Relaxed structures from a DFT study of Fe on Si's site at the perfect screw dislocation in Si (Fd-3m)

They can include metastable forms and reference structures, such as a clean host or a free molecule. Learned potentials proposed many of the starting structures, and made any amorphous part.

The defect in the dipole's cell (FeSi575, charge -1, net moment 1 μB), relaxed in r2SCAN:
576
Lattice="20.3435 -18.8596 1.9249 19.8426 18.8596 -1.9245 0 0 15.3992" pbc="T T T"
Si 28.895 9.811 -0.952
Si 13.282 8.971 -0.698
Si 26.663 9.06 -0.733
Si 13.279 6.615 -0.63
Si 15.503 9.775 -0.554
Si 24.412 13.006 -0.572
Si 17.766 5.876 -0.464
Si 24.449 5.917 -0.534
Si 19.986 6.681 -0.453
Si 19.975 9.038 -0.494
Si 22.197 9.842 -0.535
Si 15.498 12.133 -0.521
Si 22.188 12.201 -0.482
Si 17.717 12.934 -0.442
Si 17.796 3.521 -0.324
Si 17.691 15.29 -0.31
Si 19.903 16.104 -0.286
Si 13.572 -0.453 0.047
Si 15.738 0.363 -0.033
Si 39.029 0.383 0.015
Si 19.829 18.456 -0.039
Si 32.183 0.326 0.086
Si 5.588 0.441 0.084
Si 24.668 -3.502 0.383
Si 13.505 -2.812 0.358
Si 29.016 0.403 0.41
Si 5.484 2.787 0.36
Si 34.517 3.485 0.419
Si 26.895 -2.703 0.516
Si 11.32 -3.702 0.645
Si 32.301 2.676 0.591
Si 7.717 3.512 0.607
Si 11.308 -6.021 0.721
Si 7.712 5.888 0.699
Si 29.155 -6.643 0.818
Si 30.023 6.663 0.852
Si 30.023 9.023 0.925
Si 9.056 -6.689 1.046
Si 9.927 6.661 1.043
Si 9.927 9.027 0.959
Si 31.356 -5.832 1.149
Si 27.783 5.95 1.15
Si 31.325 -3.432 1.185
Si 27.791 3.613 1.203
Si 12.159 9.784 1.174
Si 25.55 9.844 1.237
Si 12.205 2.678 1.347
Si 14.411 5.845 1.339
Si 25.545 12.21 1.302
Si 6.76 -2.665 1.381
Si 16.634 6.645 1.436
Si 23.331 6.702 1.4
Si 16.626 9.002 1.386
Si 23.322 9.06 1.372
Si 18.847 9.806 1.431
Si 14.376 12.92 1.391
Si 4.541 -3.489 1.504
Si 33.569 -2.789 1.533
Si 25.59 2.776 1.516
Si 14.427 3.486 1.488
Si 21.11 5.901 1.478
Si 18.836 12.162 1.476
Si 21.054 12.967 1.467
Si 10.284 -0.549 1.604
Si 18.922 2.735 1.633
Si 21.136 3.544 1.608
Si 21.022 15.321 1.61
Si 25.565 0.418 1.812
Si 16.788 -0.431 1.949
Si 23.383 -0.385 1.898
Si 33.482 -0.443 1.869
Si 2.181 0.414 1.911
Si 12.404 0.354 1.881
Si 18.997 0.384 1.896
Si 35.7 0.369 1.941
Si 6.67 -0.34 2.03
Si 19.148 -16.124 2.189
Si 21.361 -15.308 2.207
Si 21.292 -3.537 2.201
Si 16.836 -2.784 2.182
Si 23.506 -2.726 2.241
Si 21.346 -12.952 2.335
Si 19.097 -6.697 2.335
Si 21.316 -5.892 2.343
Si 14.623 -3.589 2.288
Si 35.658 2.713 2.284
Si 4.357 3.574 2.286
Si 16.883 -12.215 2.381
Si 23.566 -12.147 2.407
Si 16.881 -9.858 2.427
Si 23.57 -9.788 2.437
Si 19.102 -9.054 2.381
Si 14.634 -5.944 2.42
Si 14.66 -13.015 2.477
Si 25.8 -6.623 2.506
Si 10.153 -2.773 2.513
Si 12.416 -9.093 2.627
Si 25.79 -8.979 2.572
Si 12.418 -6.743 2.632
Si 28.058 -3.487 2.568
Si 31.157 3.519 2.596
Si 28.038 -5.855 2.69
Si 8.812 2.868 2.654
Si 31.153 5.872 2.721
Si 8.706 0.562 2.932
Si 28.827 0.571 2.888
Si 28.896 9.825 2.903
Si 7.935 -5.868 3.038
Si 11.059 5.853 3.036
Si 32.498 -6.717 3.077
Si 28.913 2.88 3.096
Si 26.674 6.693 3.135
Si 13.276 9.003 3.149
Si 26.669 9.056 3.134
Si 7.944 -3.498 3.157
Si 30.269 -2.749 3.192
Si 11.061 3.485 3.178
Si 13.284 6.639 3.22
Si 24.448 5.922 3.32
Si 15.504 9.782 3.295
Si 22.194 9.836 3.312
Si 15.494 12.139 3.327
Si 24.407 12.996 3.266
Si 34.704 -3.583 3.446
Si 24.47 3.567 3.439
Si 17.759 5.869 3.383
Si 19.981 6.676 3.393
Si 19.971 9.033 3.354
Si 22.185 12.194 3.366
Si 17.713 12.941 3.409
Si 3.389 -2.72 3.487
Si 15.567 2.698 3.47
Si 17.785 3.512 3.52
Si 17.687 15.297 3.546
Si 36.917 -2.783 3.558
Si 22.257 2.764 3.551
Si 19.899 16.106 3.571
Si 26.778 -0.339 3.726
Si 3.231 -0.38 3.826
Si 20.117 -0.402 3.844
Si 36.87 -0.43 3.81
Si 15.61 0.356 3.824
Si 22.313 0.412 3.808
Si 19.824 18.456 3.846
Si 13.383 -0.459 3.928
Si 5.398 0.435 3.902
Si 32.511 0.364 3.908
Si 39.076 0.384 3.852
Si 22.489 -16.095 4.105
Si 17.958 -3.567 4.121
Si 20.17 -2.754 4.095
Si 18.031 -15.342 4.152
Si 24.647 -3.485 4.232
Si 13.492 -2.803 4.207
Si 30.398 -0.553 4.181
Si 5.469 2.794 4.211
Si 18.01 -12.985 4.284
Si 24.687 -12.932 4.334
Si 20.229 -12.179 4.271
Si 20.225 -9.821 4.308
Si 22.448 -9.016 4.348
Si 15.76 -6.723 4.332
Si 22.445 -6.657 4.294
Si 17.979 -5.922 4.254
Si 26.869 -2.669 4.348
Si 34.521 3.492 4.27
Si 13.543 -12.232 4.448
Si 15.762 -9.079 4.368
Si 24.668 -5.848 4.386
Si 32.299 2.689 4.418
Si 26.91 -12.149 4.503
Si 13.543 -9.881 4.508
Si 26.913 -9.794 4.513
Si 11.259 -3.526 4.459
Si 7.655 3.684 4.494
Si 11.267 -5.902 4.557
Si 7.669 6.003 4.566
Si 29.151 -6.683 4.681
Si 30.019 6.666 4.706
Si 29.143 -9.041 4.757
Si 9.93 9.024 4.814
Si 30.02 9.025 4.775
Si 9.051 -6.67 4.904
Si 9.922 6.667 4.89
Si 31.403 -6.016 5.003
Si 27.801 5.898 5.034
Si 31.411 -3.695 5.065
Si 27.807 3.531 5.123
Si 12.162 9.77 5.055
Si 25.537 9.862 5.082
Si 6.768 -2.697 5.203
Si 12.215 2.65 5.225
Si 14.409 5.836 5.187
Si 23.322 6.705 5.25
Si 16.625 9.001 5.236
Si 23.316 9.062 5.221
Si 25.532 12.218 5.153
Si 4.546 -3.505 5.343
Si 14.435 3.472 5.341
Si 21.102 5.904 5.326
Si 16.634 6.641 5.286
Si 18.849 9.805 5.28
Si 18.838 12.164 5.325
Si 14.381 12.911 5.252
Si 21.059 12.97 5.316
Si 33.595 -2.811 5.384
Si 25.582 2.786 5.375
Si 8.684 0.531 5.456
Si 18.913 2.736 5.477
Si 21.126 3.549 5.453
Si 21.03 15.328 5.459
Si 33.66 -0.455 5.738
Si 6.562 -0.373 5.738
Si 18.978 0.384 5.718
Si 25.676 0.439 5.653
Si 16.786 -0.433 5.751
Si 23.457 -0.373 5.75
Si 2.188 0.412 5.815
Si 35.824 0.36 5.797
Si 12.303 0.324 5.875
Si 19.164 -16.125 6.037
Si 16.829 -2.784 6.021
Si 21.375 -15.316 6.055
Si 14.618 -3.592 6.133
Si 21.293 -3.53 6.055
Si 23.509 -2.717 6.102
Si 35.673 2.702 6.125
Si 4.355 3.571 6.143
Si 21.354 -12.959 6.184
Si 16.886 -12.21 6.233
Si 19.103 -9.05 6.234
Si 19.097 -6.693 6.189
Si 21.317 -5.886 6.195
Si 14.664 -13.011 6.336
Si 23.573 -12.156 6.258
Si 16.881 -9.853 6.279
Si 23.568 -9.799 6.287
Si 25.789 -6.654 6.35
Si 14.635 -5.947 6.261
Si 25.794 -9.017 6.416
Si 12.411 -6.729 6.435
Si 28.009 -3.506 6.392
Si 8.819 2.754 6.362
Si 12.41 -9.085 6.451
Si 28.014 -5.872 6.535
Si 10.163 -2.883 6.506
Si 31.125 3.482 6.453
Si 31.137 5.851 6.566
Si 30.361 -0.59 6.674
Si 10.267 -0.577 6.78
Si 28.891 9.82 6.753
Si 7.918 -5.864 6.897
Si 30.258 -2.899 6.913
Si 11.042 5.846 6.882
Si 32.506 -6.74 6.987
Si 7.915 -3.498 7.036
Si 11.029 3.478 7.002
Si 26.654 6.731 6.96
Si 13.283 8.966 7.004
Si 26.657 9.077 6.969
Si 28.908 2.763 7.056
Si 13.28 6.611 7.069
Si 15.503 9.773 7.147
Si 24.413 13.002 7.127
Si 17.767 5.875 7.236
Si 24.44 5.927 7.167
Si 19.987 6.68 7.247
Si 19.975 9.037 7.206
Si 22.198 9.84 7.165
Si 15.497 12.132 7.184
Si 22.188 12.2 7.218
Si 34.704 -3.594 7.309
Si 3.406 -2.723 7.332
Si 15.586 2.707 7.329
Si 24.454 3.572 7.293
Si 17.715 12.935 7.261
Si 36.913 -2.785 7.42
Si 22.241 2.767 7.397
Si 17.798 3.521 7.376
Si 17.686 15.291 7.401
Si 19.898 16.104 7.42
Si 32.384 0.309 7.608
Si 22.284 0.414 7.626
Si 13.575 -0.451 7.747
Si 3.354 -0.379 7.694
Si 20.081 -0.403 7.678
Si 26.65 -0.379 7.687
Si 36.861 -0.437 7.712
Si 15.743 0.365 7.667
Si 39.05 0.382 7.727
Si 19.815 18.454 7.687
Si 5.583 0.439 7.788
Si 20.158 -2.753 7.943
Si 28.762 0.542 7.944
Si 22.486 -16.094 7.969
Si 18.039 -15.34 7.996
Si 17.947 -3.564 7.969
Si 18.014 -12.986 8.131
Si 20.232 -12.181 8.117
Si 22.44 -6.664 8.144
Si 17.969 -5.921 8.104
Si 24.644 -3.506 8.083
Si 13.507 -2.81 8.059
Si 5.481 2.784 8.063
Si 34.519 3.466 8.104
Si 24.689 -12.932 8.195
Si 20.225 -9.825 8.157
Si 15.754 -9.081 8.219
Si 22.445 -9.021 8.196
Si 15.75 -6.724 8.184
Si 24.661 -5.865 8.234
Si 26.863 -2.703 8.223
Si 32.301 2.641 8.232
Si 13.526 -12.229 8.298
Si 11.321 -3.699 8.345
Si 7.715 3.508 8.309
Si 26.904 -12.132 8.402
Si 13.526 -9.864 8.355
Si 26.908 -9.782 8.392
Si 11.309 -6.018 8.422
Si 7.709 5.883 8.402
Si 29.144 -6.677 8.528
Si 29.144 -9.038 8.61
Si 30.018 6.668 8.556
Si 30.024 9.027 8.627
Si 9.056 -6.682 8.749
Si 9.925 6.654 8.746
Si 9.925 9.018 8.665
Si 31.366 -5.926 8.863
Si 31.354 -3.566 8.94
Si 27.757 3.68 8.937
Si 27.766 5.999 8.867
Si 12.161 9.763 8.886
Si 25.549 9.847 8.945
Si 12.206 2.679 9.047
Si 14.411 5.846 9.042
Si 25.545 12.212 9.005
Si 6.76 -2.666 9.082
Si 16.635 6.645 9.136
Si 23.33 6.704 9.107
Si 16.626 9.002 9.088
Si 23.321 9.062 9.075
Si 18.848 9.805 9.132
Si 14.371 12.916 9.096
Si 4.541 -3.492 9.204
Si 33.573 -2.811 9.233
Si 25.571 2.791 9.219
Si 14.428 3.487 9.189
Si 21.11 5.901 9.182
Si 18.835 12.161 9.178
Si 21.054 12.966 9.168
Si 10.286 -0.548 9.304
Si 18.923 2.735 9.336
Si 21.137 3.545 9.315
Si 21.021 15.32 9.312
Si 25.494 0.433 9.526
Si 33.447 -0.471 9.562
Si 23.333 -0.382 9.605
Si 35.67 0.347 9.638
Si 2.171 0.411 9.626
Si 12.407 0.355 9.581
Si 19 0.385 9.605
Si 16.79 -0.43 9.654
Si 6.67 -0.341 9.732
Si 19.153 -16.125 9.893
Si 21.364 -15.31 9.909
Si 21.283 -3.54 9.901
Si 16.837 -2.783 9.883
Si 23.491 -2.724 9.944
Si 21.346 -12.955 10.037
Si 19.093 -6.701 10.037
Si 21.311 -5.894 10.045
Si 14.624 -3.588 9.989
Si 35.646 2.694 9.981
Si 4.354 3.572 9.989
Si 16.881 -12.222 10.079
Si 23.564 -12.152 10.109
Si 16.877 -9.863 10.127
Si 23.565 -9.794 10.138
Si 19.099 -9.058 10.082
Si 14.635 -5.943 10.121
Si 14.657 -13.029 10.173
Si 25.788 -6.636 10.204
Si 10.154 -2.772 10.213
Si 12.416 -9.09 10.328
Si 25.783 -8.989 10.272
Si 12.419 -6.741 10.333
Si 28.033 -3.512 10.259
Si 31.156 3.473 10.275
Si 28.02 -5.872 10.389
Si 28.808 0.539 10.423
Si 8.812 2.868 10.355
Si 31.154 5.839 10.405
Si 8.707 0.562 10.632
Si 28.896 9.826 10.606
Si 7.935 -5.866 10.74
Si 11.059 5.852 10.739
Si 32.502 -6.747 10.804
Si 30.246 -2.802 10.845
Si 28.911 2.838 10.764
Si 26.668 9.063 10.847
Si 7.945 -3.497 10.858
Si 11.061 3.485 10.88
Si 13.284 6.638 10.926
Si 26.675 6.703 10.861
Si 13.276 9.001 10.862
Si 24.449 5.924 11.028
Si 15.504 9.782 10.996
Si 22.194 9.835 11.014
Si 15.492 12.138 11.031
Si 24.408 12.996 10.969
Si 17.76 5.868 11.085
Si 19.981 6.675 11.095
Si 19.972 9.032 11.055
Si 22.186 12.193 11.066
Si 17.712 12.941 11.11
Si 34.688 -3.587 11.163
Si 3.389 -2.722 11.188
Si 15.568 2.699 11.172
Si 17.786 3.512 11.223
Si 24.474 3.568 11.155
Si 17.681 15.298 11.247
Si 36.899 -2.784 11.266
Si 22.261 2.764 11.261
Si 19.894 16.107 11.271
Si 26.782 -0.333 11.377
Si 3.234 -0.381 11.531
Si 36.791 -0.435 11.548
Si 15.611 0.356 11.527
Si 22.319 0.414 11.536
Si 19.814 18.457 11.544
Si 13.384 -0.459 11.63
Si 20.122 -0.401 11.56
Si 32.383 0.309 11.595
Si 5.4 0.435 11.604
Si 39.02 0.377 11.572
Si 22.485 -16.097 11.811
Si 18.021 -15.351 11.85
Si 17.959 -3.568 11.823
Si 20.172 -2.754 11.8
Si 30.263 -0.631 11.793
Si 24.65 -3.481 11.925
Si 13.493 -2.803 11.908
Si 5.47 2.794 11.913
Si 18.004 -12.993 11.984
Si 24.685 -12.934 12.036
Si 20.225 -12.183 11.971
Si 20.223 -9.824 12.009
Si 22.446 -9.016 12.048
Si 15.759 -6.727 12.033
Si 22.446 -6.656 11.994
Si 17.978 -5.924 11.956
Si 26.866 -2.655 12.039
Si 34.501 3.472 11.964
Si 13.538 -12.245 12.143
Si 15.759 -9.084 12.068
Si 24.668 -5.843 12.085
Si 32.284 2.649 12.111
Si 26.908 -12.151 12.205
Si 13.541 -9.891 12.206
Si 26.911 -9.796 12.214
Si 11.26 -3.526 12.159
Si 7.656 3.686 12.194
Si 11.268 -5.901 12.257
Si 7.67 6.005 12.267
Si 29.144 -6.684 12.382
Si 30.029 6.644 12.398
Si 29.137 -9.041 12.459
Si 9.93 9.031 12.515
Si 30.024 9.009 12.469
Si 9.052 -6.67 12.605
Si 9.922 6.672 12.59
Si 31.387 -6.007 12.709
Si 27.821 5.856 12.734
Si 31.361 -3.688 12.772
Si 27.849 3.471 12.828
Si 12.157 9.788 12.761
Si 25.537 9.864 12.79
Si 6.769 -2.697 12.903
Si 12.215 2.649 12.925
Si 14.41 5.834 12.89
Si 16.626 9.001 12.936
Si 23.317 9.061 12.924
Si 25.533 12.22 12.857
Si 4.548 -3.506 13.043
Si 14.435 3.471 13.042
Si 21.103 5.903 13.029
Si 16.633 6.641 12.986
Si 23.323 6.704 12.955
Si 18.849 9.805 12.98
Si 18.839 12.163 13.023
Si 14.376 12.918 12.951
Si 21.06 12.97 13.015
Si 33.548 -2.822 13.087
Si 25.609 2.772 13.078
Si 8.687 0.531 13.154
Si 18.916 2.735 13.181
Si 21.129 3.548 13.159
Si 21.033 15.328 13.155
Si 6.567 -0.373 13.436
Si 18.979 0.383 13.427
Si 25.761 0.43 13.365
Si 33.436 -0.484 13.506
Si 16.787 -0.434 13.455
Si 23.515 -0.372 13.464
Si 35.662 0.337 13.533
Si 2.182 0.413 13.513
Si 12.302 0.324 13.575
Si 19.147 -16.13 13.742
Si 16.83 -2.785 13.723
Si 21.364 -15.318 13.757
Si 14.619 -3.594 13.833
Si 21.304 -3.527 13.757
Si 23.524 -2.716 13.803
Si 35.637 2.691 13.834
Si 4.354 3.576 13.842
Si 21.352 -12.959 13.885
Si 16.877 -12.219 13.932
Si 19.101 -9.052 13.934
Si 19.099 -6.694 13.89
Si 21.32 -5.885 13.896
Si 14.656 -13.026 14.032
Si 23.573 -12.15 13.958
Si 16.879 -9.859 13.979
Si 23.575 -9.79 13.987
Si 25.812 -6.626 14.047
Si 14.634 -5.949 13.961
Si 12.41 -9.09 14.149
Si 25.803 -8.996 14.114
Si 12.411 -6.733 14.134
Si 28.069 -3.428 14.067
Si 8.821 2.755 14.061
Si 28.039 -5.813 14.228
Si 10.163 -2.883 14.206
Fe 30.402 -0.345 14.195
Si 31.162 3.475 14.159
Si 31.149 5.844 14.265
Si 30.286 -2.579 14.527
Si 10.266 -0.577 14.481
Si 7.918 -5.864 14.597
Si 11.043 5.848 14.581
Si 32.494 -6.715 14.692
Si 7.915 -3.498 14.735
Si 28.992 2.644 14.732
Si 11.03 3.48 14.701
Si 26.668 6.707 14.653
Si 34.689 -3.589 15.004
Si 3.408 -2.721 15.029
Si 15.584 2.705 15.029
Si 24.469 3.561 14.99
Si 36.901 -2.784 15.118
Si 22.253 2.762 15.097
Si 22.313 0.409 15.326
Si 3.361 -0.377 15.385
Si 20.1 -0.403 15.379
Si 26.813 -0.377 15.406
Si 36.829 -0.433 15.393
Si 20.164 -2.753 15.643
Si 22.484 -16.092 15.667
Si 18.014 -15.354 15.698
Si 17.951 -3.563 15.669
Si 18.004 -12.995 15.831
Si 20.224 -12.185 15.816
Si 22.448 -6.662 15.842
Si 17.971 -5.919 15.804
Si 24.692 -12.927 15.894
Si 20.225 -9.827 15.856
Si 15.756 -9.08 15.918
Si 22.447 -9.019 15.895
Si 15.752 -6.723 15.883
Si 24.672 -5.86 15.932
Si 13.531 -12.227 15.995
Si 26.907 -12.121 16.1
Si 13.529 -9.864 16.053
Si 26.916 -9.767 16.089
Si 29.15 -9.013 16.306
